Relaxed structures from a DFT study of benzotriazole adsorbed on hydroxylated α-Al2O3(0001), with 15.3 bridging OH per nm²

They can include metastable forms and reference structures, such as a clean host or a free molecule. Learned potentials proposed many of the starting structures, and made any amorphous part.

The free adsorbate (C6H5N3), relaxed in r2SCAN+rVV10:
14
C6H5N3
C -1.783 0.556 0.069
C -1.563 -0.835 0.031
C -0.292 -1.376 -0.022
C 0.763 -0.465 -0.035
N 2.116 -0.573 -0.08
N 2.703 0.653 -0.071
N 1.782 1.552 -0.022
C 0.557 0.926 0.003
C -0.734 1.453 0.056
H -2.801 0.923 0.11
H -2.418 -1.499 0.043
H -0.134 -2.446 -0.051
H 2.698 -1.392 -0.116
H -0.893 2.523 0.084

A slab (Al49C6H26N3O84), relaxed in r2SCAN+rVV10 with the first 35 atoms held:
168
Lattice="12.5758 0 0 -6.2879 10.891 0 0 0 28" pbc="T T F"
Al 0.001 0 5
Al 8.085 1.556 5
Al 3.594 3.112 5
Al -0.897 4.668 5
Al 7.187 6.224 5
Al 2.696 7.78 5
Al -1.796 9.335 5
O 11.002 0.59 5.137
O 1.299 1.069 5.137
O 3.871 1.453 5.137
O 6.511 2.146 5.137
O 9.383 2.625 5.137
O -0.621 3.009 5.137
O 2.019 3.702 5.137
O 4.892 4.181 5.137
O 7.464 4.565 5.137
O -2.472 5.258 5.137
O 0.401 5.737 5.137
O 2.972 6.121 5.137
O 5.612 6.814 5.137
O -4.091 7.293 5.137
O -1.519 7.677 5.137
O 1.121 8.369 5.137
O 3.994 8.848 5.137
O 6.565 9.233 5.137
O -3.37 9.925 5.137
O -0.498 10.404 5.137
O 2.074 10.789 5.137
Al 5.391 1.038 6.002
Al 0.899 2.594 6.002
Al 8.984 4.149 6.002
Al 4.492 5.705 6.002
Al 0.001 7.261 6.002
Al -4.49 8.817 6.002
Al 3.594 10.373 6.002
Al 2.696 0.519 6.281
Al 10.781 2.075 6.28
Al 6.289 3.631 6.282
Al 1.797 5.186 6.281
Al -2.695 6.742 6.281
Al 5.392 8.298 6.281
Al 0.898 9.856 6.28
O 4.279 0.069 7.277
O 6.79 0.561 7.277
O 9.6 0.933 7.277
O -0.215 1.619 7.281
O 2.296 2.117 7.277
O 5.107 2.492 7.279
O 7.869 3.177 7.282
O 10.382 3.67 7.277
O 0.613 4.046 7.279
O 3.374 4.736 7.284
O 5.889 5.227 7.279
O 8.699 5.598 7.279
O -1.115 6.289 7.282
O 1.397 6.784 7.284
O 4.205 7.156 7.281
O 6.971 7.842 7.28
O -3.088 8.334 7.277
O -0.285 8.711 7.282
O 2.477 9.401 7.281
O 4.992 9.893 7.277
O -4.773 10.266 7.275
Al -0.901 4.666 8.148
Al 2.695 7.782 8.146
Al -1.799 9.339 8.148
Al 8.087 1.556 8.151
Al 3.594 3.11 8.154
Al 7.188 6.221 8.154
Al -6.281 10.884 8.153
Al 5.386 1.045 8.613
Al 0.897 2.587 8.61
Al 8.976 4.151 8.614
Al 4.486 5.707 8.613
Al -0.006 7.263 8.61
Al -4.486 8.811 8.615
Al 3.598 10.377 8.606
O -3.173 9.811 9.445
O 8.369 0.131 9.454
O 11.193 0.469 9.467
O 1.116 0.957 9.466
O 3.863 1.683 9.456
O 6.696 2.038 9.47
O 9.201 2.521 9.467
O -0.625 3.224 9.46
O 2.197 3.594 9.464
O 4.696 4.082 9.47
O 7.458 4.786 9.468
O -2.292 5.14 9.472
O 0.205 5.633 9.473
O 2.958 6.353 9.474
O 5.792 6.7 9.468
O 8.3 7.179 9.467
O -1.51 7.887 9.482
O 1.295 8.268 9.482
O 3.811 8.743 9.46
O 6.567 9.45 9.46
O -0.675 10.3 9.462
Al 2.705 0.51 10.386
Al 10.786 2.053 10.384
Al 6.279 3.632 10.397
Al 1.784 5.186 10.372
Al -2.694 6.735 10.416
Al 5.398 8.294 10.386
Al 0.91 9.895 10.379
Al -0.005 0.009 10.73
Al 8.074 1.598 10.726
Al 3.559 3.14 10.731
Al -0.939 4.647 10.715
Al 7.164 6.24 10.726
Al 2.688 7.82 10.709
Al -1.792 9.337 10.714
O 6.952 0.468 11.605
H 4.825 0.621 11.599
O 9.609 1.084 11.563
O -0.415 1.531 11.626
O 2.436 2.004 11.601
H 0.353 2.127 11.642
O 5.102 2.665 11.555
O 7.66 3.108 11.638
O 10.523 3.519 11.606
O 0.621 4.226 11.554
O 3.139 4.682 11.623
O 6.025 5.118 11.606
O 8.699 5.766 11.583
O 1.484 6.738 11.62
O 4.203 7.322 11.573
O 6.764 7.764 11.623
O -2.934 8.225 11.57
H 7.513 8.384 11.629
O 2.295 9.343 11.61
O 5.15 9.772 11.611
H 3.052 9.953 11.631
O -4.751 10.428 11.56
O -2.201 10.88 11.576
H 8.401 3.737 11.662
H 3.901 5.286 11.652
O -1.355 6.133 11.664
H -0.528 6.617 11.742
O -0.246 8.995 11.668
H 0.182 8.134 11.77
H 7.354 0.081 12.386
H -1.664 3.248 12.441
H 6.384 4.828 12.448
H 5.542 9.495 12.442
H 9.794 1.33 12.468
H 2.763 1.739 12.466
H 5.27 2.81 12.488
H 0.828 4.368 12.476
H 8.877 6.038 12.483
H 1.861 6.444 12.454
H 4.373 7.598 12.474
H -2.781 8.166 12.52
H -4.549 10.543 12.492
H -0.611 9.601 13.416
N -2.483 9.417 14.14
N -1.272 10.012 14.092
H 6.837 1.404 14.269
C 4.899 0.427 14.451
C 5.791 1.496 14.531
N -3.373 10.253 14.565
C 3.538 0.57 14.775
C 5.262 2.711 14.932
H 5.919 3.57 15.007
C 3.018 1.802 15.18
C 3.897 2.866 15.245
H 1.968 1.908 15.424
H 3.539 3.843 15.544

A slab (Al49C6H26N3O84), relaxed in r2SCAN+rVV10 with the first 35 atoms held:
168
Lattice="12.5758 0 0 -6.2879 10.891 0 0 0 28" pbc="T T F"
Al 0.001 0 5
Al 8.085 1.556 5
Al 3.594 3.112 5
Al -0.897 4.668 5
Al 7.187 6.224 5
Al 2.696 7.78 5
Al -1.796 9.335 5
O 11.002 0.59 5.137
O 1.299 1.069 5.137
O 3.871 1.453 5.137
O 6.511 2.146 5.137
O 9.383 2.625 5.137
O -0.621 3.009 5.137
O 2.019 3.702 5.137
O 4.892 4.181 5.137
O 7.464 4.565 5.137
O -2.472 5.258 5.137
O 0.401 5.737 5.137
O 2.972 6.121 5.137
O 5.612 6.814 5.137
O -4.091 7.293 5.137
O -1.519 7.677 5.137
O 1.121 8.369 5.137
O 3.994 8.848 5.137
O 6.565 9.233 5.137
O -3.37 9.925 5.137
O -0.498 10.404 5.137
O 2.074 10.789 5.137
Al 5.391 1.038 6.002
Al 0.899 2.594 6.002
Al 8.984 4.149 6.002
Al 4.492 5.705 6.002
Al 0.001 7.261 6.002
Al -4.49 8.817 6.002
Al 3.594 10.373 6.002
Al 2.695 0.518 6.28
Al 10.78 2.075 6.282
Al 6.291 3.631 6.281
Al 1.796 5.189 6.28
Al -2.694 6.742 6.281
Al 5.391 8.298 6.281
Al 0.899 9.855 6.281
O 4.274 0.068 7.281
O 6.788 0.56 7.279
O 9.598 0.933 7.28
O -0.216 1.62 7.28
O 2.295 2.116 7.279
O 5.106 2.489 7.279
O 7.87 3.176 7.282
O 10.385 3.669 7.28
O 0.614 4.044 7.28
O 3.377 4.734 7.28
O 5.891 5.225 7.278
O 8.702 5.598 7.28
O -1.116 6.291 7.278
O 1.4 6.785 7.276
O 4.21 7.156 7.279
O 6.972 7.841 7.282
O -3.092 8.338 7.277
O -0.284 8.714 7.278
O 2.48 9.402 7.28
O 4.992 9.893 7.278
O -4.776 10.268 7.279
Al 3.594 3.112 8.141
Al 6.288 10.889 8.149
Al 8.086 1.554 8.155
Al -0.897 4.671 8.154
Al 7.192 6.216 8.153
Al 2.696 7.78 8.151
Al -1.797 9.336 8.152
Al 5.388 1.04 8.613
Al 0.895 2.594 8.608
Al 8.987 4.145 8.617
Al 4.494 5.706 8.607
Al -0.004 7.271 8.61
Al -4.493 8.809 8.611
Al 3.589 10.373 8.613
O 8.359 0.122 9.465
O 11.185 0.471 9.471
O 1.102 0.961 9.469
O 3.857 1.681 9.459
O 6.694 2.035 9.47
O 9.203 2.517 9.473
O -0.614 3.218 9.473
O 2.202 3.602 9.471
O 4.709 4.075 9.465
O 7.466 4.782 9.467
O -2.279 5.136 9.472
O 0.211 5.638 9.451
O 2.976 6.35 9.459
O 5.801 6.692 9.467
O 8.305 7.18 9.468
O -1.521 7.904 9.465
O 1.306 8.267 9.463
O 3.811 8.741 9.466
O 6.561 9.443 9.462
O -3.192 9.813 9.462
O -0.69 10.304 9.466
Al 2.682 0.515 10.374
Al 10.788 2.067 10.402
Al 6.294 3.624 10.404
Al 1.795 5.226 10.371
Al -2.68 6.734 10.392
Al 5.393 8.273 10.39
Al 0.894 9.858 10.394
Al 8.069 1.577 10.728
Al 3.587 3.139 10.696
Al -0.892 4.673 10.73
Al 7.177 6.231 10.725
Al 2.68 7.818 10.726
Al -1.828 9.366 10.725
Al 6.25 10.863 10.717
O 4.041 0.009 11.611
O 6.931 0.453 11.605
O 9.607 1.097 11.574
O 2.389 2.049 11.594
O 5.097 2.653 11.566
O 7.665 3.095 11.633
O -2.002 3.539 11.621
O 0.67 4.32 11.603
O 3.195 4.671 11.626
O 6.039 5.108 11.607
H 3.952 5.285 11.642
O 8.719 5.757 11.572
O -1.304 6.203 11.622
O 1.523 6.702 11.563
H -0.551 6.818 11.639
O 4.211 7.303 11.566
O 6.769 7.75 11.628
O -2.944 8.222 11.608
H 7.523 8.363 11.65
O -0.29 8.899 11.576
O 2.27 9.331 11.63
O 5.129 9.739 11.605
O -4.769 10.443 11.561
H 4.792 0.625 11.653
O -0.449 1.461 11.668
H 1.035 3.432 11.678
H 8.412 3.718 11.658
H 3.014 9.957 11.657
H 0.396 1.907 11.78
H 2.772 1.779 12.439
H 1.743 6.407 12.447
H -2.559 7.955 12.447
H 7.294 0.187 12.453
H 9.786 1.345 12.482
H 5.205 2.821 12.504
H -1.633 3.29 12.474
H 6.389 4.821 12.453
H 8.879 6.017 12.478
H 4.381 7.557 12.473
H -0.131 9.163 12.482
H 5.504 9.485 12.451
H -4.568 10.623 12.48
H 2.533 4.269 13.256
H -0.373 4.912 13.933
N 2.264 3.667 14.054
N 3.14 2.686 14.374
C 1.034 3.37 14.547
C -0.217 3.99 14.479
N 2.545 1.785 15.092
C -1.256 3.335 15.115
H 10.328 3.772 15.086
C 1.231 2.157 15.233
C -1.069 2.116 15.802
C 0.17 1.515 15.878
H 10.655 1.653 16.285
H 0.325 0.584 16.408

A slab (Al49C6H26N3O84), relaxed in r2SCAN+rVV10 with the first 35 atoms held:
168
Lattice="12.5758 0 0 -6.2879 10.891 0 0 0 28" pbc="T T F"
Al 0.001 0 5
Al 8.085 1.556 5
Al 3.594 3.112 5
Al -0.897 4.668 5
Al 7.187 6.224 5
Al 2.696 7.78 5
Al -1.796 9.335 5
O 11.002 0.59 5.137
O 1.299 1.069 5.137
O 3.871 1.453 5.137
O 6.511 2.146 5.137
O 9.383 2.625 5.137
O -0.621 3.009 5.137
O 2.019 3.702 5.137
O 4.892 4.181 5.137
O 7.464 4.565 5.137
O -2.472 5.258 5.137
O 0.401 5.737 5.137
O 2.972 6.121 5.137
O 5.612 6.814 5.137
O -4.091 7.293 5.137
O -1.519 7.677 5.137
O 1.121 8.369 5.137
O 3.994 8.848 5.137
O 6.565 9.233 5.137
O -3.37 9.925 5.137
O -0.498 10.404 5.137
O 2.074 10.789 5.137
Al 5.391 1.038 6.002
Al 0.899 2.594 6.002
Al 8.984 4.149 6.002
Al 4.492 5.705 6.002
Al 0.001 7.261 6.002
Al -4.49 8.817 6.002
Al 3.594 10.373 6.002
Al 2.695 0.519 6.28
Al 10.78 2.075 6.28
Al 6.289 3.631 6.281
Al 1.797 5.187 6.281
Al -2.695 6.742 6.28
Al 5.391 8.298 6.281
Al 0.899 9.854 6.281
O 4.278 0.066 7.28
O 6.79 0.559 7.28
O 9.597 0.931 7.28
O -0.216 1.621 7.279
O 2.298 2.114 7.276
O 5.107 2.488 7.279
O 7.868 3.176 7.282
O 10.381 3.669 7.274
O 0.614 4.045 7.277
O 3.377 4.734 7.281
O 5.89 5.227 7.277
O 8.698 5.599 7.276
O -1.114 6.29 7.278
O 1.4 6.786 7.281
O 4.207 7.156 7.281
O 6.969 7.845 7.279
O -3.091 8.338 7.277
O -0.281 8.713 7.281
O 2.476 9.399 7.286
O 4.991 9.894 7.279
O -4.775 10.268 7.277
Al 3.594 3.11 8.149
Al -0.9 4.666 8.148
Al -1.795 9.335 8.146
Al 0.001 0 8.15
Al 8.088 1.554 8.153
Al 7.187 6.222 8.15
Al 2.698 7.777 8.157
Al 5.389 1.038 8.612
Al 0.894 2.594 8.611
Al 8.979 4.148 8.611
Al 4.489 5.705 8.612
Al -0.003 7.261 8.609
Al -4.494 8.817 8.61
Al 3.592 10.374 8.614
O 8.362 0.119 9.469
O 11.185 0.479 9.469
O 1.113 0.964 9.462
O 3.87 1.673 9.464
O 6.695 2.031 9.472
O 9.197 2.52 9.468
O -0.627 3.232 9.457
O 2.206 3.587 9.461
O 4.707 4.074 9.464
O 7.46 4.787 9.462
O -2.29 5.145 9.456
O 0.217 5.635 9.459
O 2.968 6.344 9.469
O 5.795 6.701 9.468
O 8.294 7.183 9.457
O -1.517 7.904 9.464
O 1.296 8.25 9.494
O 3.804 8.742 9.469
O 6.565 9.457 9.463
O -3.186 9.82 9.458
O -0.68 10.302 9.473
Al 2.693 0.516 10.388
Al 10.783 2.078 10.4
Al 6.29 3.628 10.386
Al 1.792 5.177 10.382
Al -2.702 6.736 10.382
Al 5.395 8.299 10.386
Al 0.904 9.853 10.39
Al 12.553 0.026 10.72
Al 8.066 1.58 10.724
Al 3.572 3.128 10.718
Al -0.915 4.683 10.714
Al 7.162 6.243 10.723
Al 2.679 7.794 10.735
Al -1.823 9.35 10.709
O 6.956 0.438 11.633
H 4.807 0.611 11.648
O 9.604 1.105 11.578
O -0.423 1.543 11.624
O 2.447 1.999 11.603
O 5.114 2.648 11.567
O 7.663 3.101 11.63
O -2.043 3.565 11.609
H 8.416 3.717 11.648
O 0.629 4.22 11.55
O 3.185 4.655 11.619
O 6.037 5.109 11.612
H 3.953 5.252 11.626
O 8.701 5.768 11.567
O -1.328 6.215 11.592
H -0.594 6.846 11.605
O 4.227 7.323 11.567
O 6.766 7.768 11.627
O -2.975 8.229 11.559
H 7.527 8.374 11.643
O -0.292 8.899 11.622
O 2.278 9.32 11.638
O 5.14 9.781 11.607
O -4.773 10.441 11.574
O -2.218 10.868 11.634
H 0.317 2.174 11.662
O 1.589 6.659 11.672
H 3.036 9.929 11.653
H 7.424 0.153 12.423
H 2.819 1.741 12.449
H 6.442 4.824 12.435
H 2.093 6.232 12.375
H -0.229 9.407 12.434
H 5.539 9.497 12.433
H 9.784 1.387 12.475
H 5.276 2.917 12.471
H -1.681 3.355 12.475
H 0.743 4.479 12.473
H 8.866 6 12.483
H 4.404 7.571 12.474
H -2.705 8.001 12.451
H -4.628 10.746 12.469
H 0.536 7.308 13.557
N 0.119 5.412 14.132
N -0.085 6.75 14.137
H -1.704 9.173 14.416
N -0.95 4.805 14.523
C -1.365 7.021 14.499
C -2.116 8.191 14.616
C -1.915 5.753 14.759
C -3.447 8.033 14.966
H -4.078 8.91 15.042
C 9.32 5.611 15.121
C 8.565 6.766 15.209
H 8.897 4.632 15.306
H 7.516 6.704 15.47

A slab (Al49C6H26N3O84), relaxed in r2SCAN+rVV10 with the first 35 atoms held:
168
Lattice="12.5758 0 0 -6.2879 10.891 0 0 0 28" pbc="T T F"
Al 0.001 0 5
Al 8.085 1.556 5
Al 3.594 3.112 5
Al -0.897 4.668 5
Al 7.187 6.224 5
Al 2.696 7.78 5
Al -1.796 9.335 5
O 11.002 0.59 5.137
O 1.299 1.069 5.137
O 3.871 1.453 5.137
O 6.511 2.146 5.137
O 9.383 2.625 5.137
O -0.621 3.009 5.137
O 2.019 3.702 5.137
O 4.892 4.181 5.137
O 7.464 4.565 5.137
O -2.472 5.258 5.137
O 0.401 5.737 5.137
O 2.972 6.121 5.137
O 5.612 6.814 5.137
O -4.091 7.293 5.137
O -1.519 7.677 5.137
O 1.121 8.369 5.137
O 3.994 8.848 5.137
O 6.565 9.233 5.137
O -3.37 9.925 5.137
O -0.498 10.404 5.137
O 2.074 10.789 5.137
Al 5.391 1.038 6.002
Al 0.899 2.594 6.002
Al 8.984 4.149 6.002
Al 4.492 5.705 6.002
Al 0.001 7.261 6.002
Al -4.49 8.817 6.002
Al 3.594 10.373 6.002
Al 2.695 0.521 6.28
Al 10.78 2.075 6.281
Al 6.289 3.63 6.28
Al 1.797 5.187 6.283
Al -2.694 6.741 6.28
Al 5.39 8.298 6.281
Al 0.9 9.854 6.281
O 4.274 0.066 7.28
O 6.79 0.558 7.274
O 9.602 0.931 7.279
O -0.217 1.624 7.281
O 2.296 2.117 7.277
O 5.107 2.489 7.277
O 7.87 3.176 7.278
O 10.383 3.672 7.278
O 0.613 4.046 7.282
O 3.377 4.733 7.281
O 5.89 5.226 7.276
O 8.699 5.601 7.279
O -1.116 6.292 7.284
O 1.398 6.782 7.28
O 4.208 7.156 7.279
O 6.971 7.844 7.279
O -3.092 8.339 7.282
O -0.285 8.711 7.281
O 2.481 9.399 7.28
O 4.996 9.894 7.28
O -4.774 10.267 7.279
Al 0.003 0.004 8.149
Al 8.089 1.551 8.148
Al 7.185 6.22 8.146
Al -1.795 9.338 8.148
Al 3.594 3.11 8.155
Al -0.898 4.668 8.157
Al 2.696 7.778 8.153
Al 5.39 1.04 8.608
Al 0.895 2.6 8.614
Al 8.982 4.144 8.61
Al 4.484 5.702 8.611
Al -0.003 7.263 8.615
Al -4.49 8.817 8.606
Al 3.598 10.372 8.616
O 8.364 0.116 9.459
O 11.197 0.47 9.478
O 1.114 0.963 9.46
O 3.872 1.685 9.455
O 6.699 2.026 9.46
O 9.202 2.515 9.457
O -0.625 3.233 9.474
O 2.203 3.597 9.468
O 4.707 4.075 9.466
O 7.458 4.78 9.458
O -2.291 5.149 9.464
O 0.208 5.636 9.473
O 2.969 6.346 9.465
O 5.793 6.694 9.465
O 8.291 7.187 9.471
O -1.53 7.906 9.474
O 1.304 8.258 9.47
O 3.812 8.741 9.467
O 6.572 9.44 9.466
O -3.191 9.82 9.475
O -0.677 10.298 9.458
Al 2.705 0.553 10.393
Al 10.779 2.068 10.396
Al 6.29 3.608 10.386
Al 1.796 5.19 10.395
Al -2.705 6.742 10.374
Al 5.391 8.288 10.389
Al 0.907 9.852 10.393
Al 8.074 1.566 10.717
Al 3.578 3.146 10.733
Al -0.926 4.697 10.734
Al 7.146 6.201 10.713
Al 2.677 7.801 10.727
Al -1.802 9.377 10.709
Al -6.266 10.877 10.712
O 4.088 0.005 11.605
O 6.945 0.441 11.605
H 4.836 0.625 11.64
O 9.612 1.113 11.573
O -0.369 1.543 11.612
O 2.431 2.033 11.582
H 0.392 2.156 11.6
O 5.117 2.64 11.558
O 7.665 3.089 11.614
O 10.518 3.561 11.595
H 8.425 3.695 11.632
O 0.614 4.227 11.574
O 3.171 4.666 11.629
O 6.028 5.082 11.604
O 8.704 5.782 11.555
O -1.348 6.235 11.626
O 1.543 6.675 11.608
O 4.218 7.327 11.574
O 6.746 7.707 11.646
O -3.001 8.288 11.621
O -0.286 8.877 11.574
O 2.274 9.321 11.627
O 5.179 9.769 11.611
O -4.737 10.554 11.641
H 3.919 5.286 11.656
H -0.592 6.846 11.654
H 7.584 8.181 11.672
H 3.015 9.948 11.667
H -4.299 9.719 11.833
H 2.687 1.672 12.433
H 6.398 4.808 12.445
H 1.915 6.403 12.449
H 5.544 9.47 12.449
H 7.316 0.191 12.455
H 9.676 1.382 12.5
H 5.297 2.848 12.474
H -1.839 3.331 12.5
H 0.791 4.45 12.487
H 8.893 5.94 12.478
H 4.381 7.576 12.484
H -2.617 7.994 12.453
H -0.116 9.151 12.476
H -0.62 1.094 13.175
N 11.514 0.771 14.069
H -5.252 9.667 14.2
N 10.307 1.297 14.365
C 6.437 9.573 14.816
C 5.417 10.527 14.783
N 9.719 0.585 15.275
C 4.257 10.422 15.575
H 6.998 7.731 15.732
C 6.242 8.506 15.673
C 4.088 9.344 16.448
C 5.09 8.394 16.479
H 4.996 7.539 17.137
H 3.202 9.262 17.064
